Relaxed surfaces of CdCuGaS3 (C2221)

Miller indices refer to the conventional cell with roughly a = 5.4 Å, b = 16.5 Å, c = 5.4 Å. A slab's termination, or an adsorbate's site, needn't be the most stable one. Unless it was free, the lattice is the bulk crystal's, which may come from another functional.

A (130) slab (6 Cd, 6 Cu, 6 Ga and 18 S atoms), relaxed in r2SCAN+rVV10:
36
Lattice="5.4203 0 0 0 11.6439 0 0 0 24.4428" pbc="T T F"
S 2.502 2.632 7.126
S 2.684 10.525 7.125
S 2.938 6.876 7.354
Ga 1.642 0.661 7.777
Cd 1.621 4.876 7.811
Cu 1.75 8.695 7.952
Cu 3.85 10.426 9.085
S 5.31 0.649 9.176
Cd 4.027 2.812 9.154
Ga 4.003 6.833 9.333
S 5.386 8.671 9.325
S 5.301 4.93 9.55
S 2.602 10.456 11.05
S 2.666 6.738 11.236
Ga 1.285 8.586 11.212
Cd 1.254 0.937 11.317
S 2.697 3 11.343
Cu 1.33 4.861 11.357
Cu 4.04 6.671 13.086
S 5.407 8.531 13.1
Cd 3.964 10.594 13.126
Ga 3.995 2.945 13.231
S 5.377 4.793 13.207
S 5.312 1.075 13.393
S 2.591 6.601 14.893
S 2.675 2.86 15.118
Ga 1.293 4.698 15.11
Cd 1.317 8.72 15.289
S 2.6 10.882 15.267
Cu 1.14 1.106 15.358
Cu 4.46 2.836 16.491
Cd 4.331 6.655 16.632
Ga 4.352 10.87 16.666
S 0.228 4.655 17.089
S 5.394 1.006 17.318
S 5.212 8.899 17.317

A (130) slab (6 Cd, 6 Cu, 6 Ga and 18 S atoms), relaxed in r2SCAN+rVV10:
36
Lattice="5.4203 0 0 0 11.6439 0 0 0 24.3972" pbc="T T F"
S 5.334 4.57 6.936
S 0.065 8.807 7.242
S 0.004 0.79 7.417
Cd 4.329 6.653 7.642
Cu 4.406 2.769 7.797
Ga 4.41 10.538 8.032
Cd 1.162 4.761 9.068
S 2.627 2.689 9.151
Ga 1.357 0.831 9.256
Cu 1.17 8.672 9.259
S 2.62 6.851 9.447
S 2.604 10.513 9.358
S 5.414 0.7 11.102
Cd 4.077 2.837 11.199
S 5.341 8.622 11.203
Cu 4.018 10.497 11.171
S 5.38 4.969 11.342
Ga 3.958 6.764 11.311
Ga 1.248 8.61 13.087
S 2.67 10.406 13.055
Cd 1.367 0.894 13.198
Cu 1.308 4.877 13.226
S 2.631 6.753 13.194
S 2.704 3.031 13.295
S 5.315 4.862 15.039
S 5.33 8.524 14.951
Ga 4.067 2.9 15.141
Cu 3.88 6.703 15.138
S 5.337 1.041 15.246
Cd 3.872 10.614 15.329
Ga 1.7 4.837 16.365
Cu 1.696 0.962 16.6
Cd 1.619 8.721 16.755
S 2.714 2.941 16.98
S 2.776 6.568 17.155
S 2.624 10.805 17.462

A (101) slab (12 Cd, 12 Cu, 12 Ga and 36 S atoms), relaxed in r2SCAN+rVV10:
72
Lattice="7.6953 0 0 0 16.5466 0 0 0 24.0637" pbc="T T F"
S 2.86 14.129 6.846
S 6.703 2.455 6.93
S 2.913 2.436 6.969
S 6.702 8.238 6.994
S 6.772 14.05 7.214
S 2.872 8.269 7.305
Ga 4.822 1.518 7.643
Cd 4.68 12.779 7.634
Cu 0.943 1.596 7.663
Cd 1.116 12.692 7.67
Cu 4.878 7.311 7.828
Ga 0.841 7.398 7.815
Cd 2.849 4.047 8.889
Cd 6.76 3.987 8.921
Cu 2.858 15.043 8.932
Cu 6.781 9.313 9.003
S 4.89 10.772 9.086
Ga 6.757 15.237 9.124
S 0.933 5.65 9.221
Ga 2.957 9.554 9.182
S 0.975 10.741 9.19
S 4.767 16.427 9.18
S 0.999 16.469 9.181
S 4.819 5.599 9.273
Cu 4.776 1.238 11.037
S 2.846 2.502 10.958
S 6.737 2.468 11.002
S 2.905 13.946 10.994
Ga 0.958 1.212 11.075
Ga 4.785 6.918 11.148
Cu 0.965 7.001 11.107
S 6.7 8.226 11.061
S 2.894 8.258 11.105
Cd 4.822 12.299 11.135
S 6.7 13.983 11.054
Cd 0.937 12.373 11.173
Cd 2.843 4.026 12.929
Cd 6.729 4.1 12.89
Ga 2.881 15.192 12.916
S 0.965 5.71 13.01
Cu 2.89 9.512 13.027
Ga 6.707 9.485 12.988
Cu 6.7 15.274 12.956
S 0.965 16.499 13.003
S 4.772 16.531 12.959
S 4.761 5.673 13.069
S 0.928 10.741 13.061
S 4.819 10.776 13.105
S 2.846 13.873 14.791
S 6.733 13.924 14.843
Ga 4.709 1.281 14.882
S 6.69 2.468 14.873
Ga 0.909 6.964 14.94
S 2.898 8.153 14.884
S 6.667 8.195 14.883
S 2.775 2.499 14.978
Cu 0.884 1.039 15.061
Cu 4.808 6.769 15.132
Cd 0.906 12.26 15.142
Cd 4.816 12.321 15.174
Cu 2.788 15.584 16.236
Ga 6.825 15.671 16.249
Cd 6.55 4.418 16.393
Cd 2.985 4.506 16.43
Ga 2.844 9.791 16.42
Cu 6.723 9.869 16.401
S 0.893 5.776 16.849
S 4.794 16.543 16.758
S 0.963 10.728 17.134
S 4.753 10.709 17.094
S 0.963 16.512 17.069
S 4.805 5.856 17.217

A (110) slab (4 Cd, 4 Cu, 4 Ga and 12 S atoms), relaxed in r2SCAN+rVV10:
24
Lattice="5.4203 0 0 0 8.7125 0 0 0 23.9654" pbc="T T F"
S 3.188 6.642 7.022
S 0.107 0.379 8.068
Cu 3.982 1.838 8.214
Cd 1.519 5.463 8.22
S 2.337 3.017 8.848
Ga 4.036 7.508 8.869
Ga 1.284 1.194 9.841
S 5.323 5.916 9.984
Cd 4.016 3.839 10.587
S 2.71 8.291 10.641
S 5.401 1.973 11.545
Cu 1.34 6.701 11.597
Cu 4.05 0.299 12.368
S 2.691 5.027 12.42
S 0 7.422 13.324
Cd 1.306 3.161 13.378
S 2.613 1.084 13.981
Ga 3.994 5.806 14.125
S 5.047 3.983 15.117
Ga 1.326 8.204 15.097
Cd 4.229 1.538 15.745
Cu 1.272 5.162 15.752
S 2.817 6.621 15.897
S 0.478 0.358 16.944

A (021) slab (6 Cd, 6 Cu, 6 Ga and 18 S atoms), relaxed in r2SCAN+rVV10 with the first 12 atoms held:
36
Lattice="5.4623 0 0 -2.7312 9.8908 0 0 0 27.514" pbc="T T F"
S 4.081 3.608 11.724
Cd 2.731 5.727 11.92
S -1.35 7.801 12.217
Ga 2.731 9.574 12.64
S 1.365 1.485 13.079
Ga 0 3.288 13.518
S 1.382 5.06 13.941
Cd 0 7.135 14.238
S 1.35 9.253 14.434
Cu 2.731 1.176 14.902
S 4.097 2.97 15.346
Cu 2.731 4.765 15.79
S 4.404 0.602 6.956
S 3.989 4.792 7.609
Cd 3.059 2.427 7.721
S -1.288 8.413 8.472
Ga 3.05 6.53 8.6
Ga -0.027 0.264 8.863
S 1.354 2.053 9.462
Cd -0.026 4.11 9.61
S 1.279 6.282 9.924
Cu -0.026 8.158 10.366
S 4.127 0.004 10.793
Cu 2.748 1.783 11.262
S -1.404 6.582 16.223
Cd 2.704 8.663 16.478
S 1.318 0.894 16.716
Ga -0.022 2.706 17.225
S 1.36 4.507 17.599
Ga -0.126 6.229 18.109
S 1.152 8.15 18.439
Cd 2.97 0.59 18.496
Cu 3.098 4.326 18.964
S 4.349 2.434 19.182
Cu 2.737 7.142 19.423
S -1.159 5.886 20.061
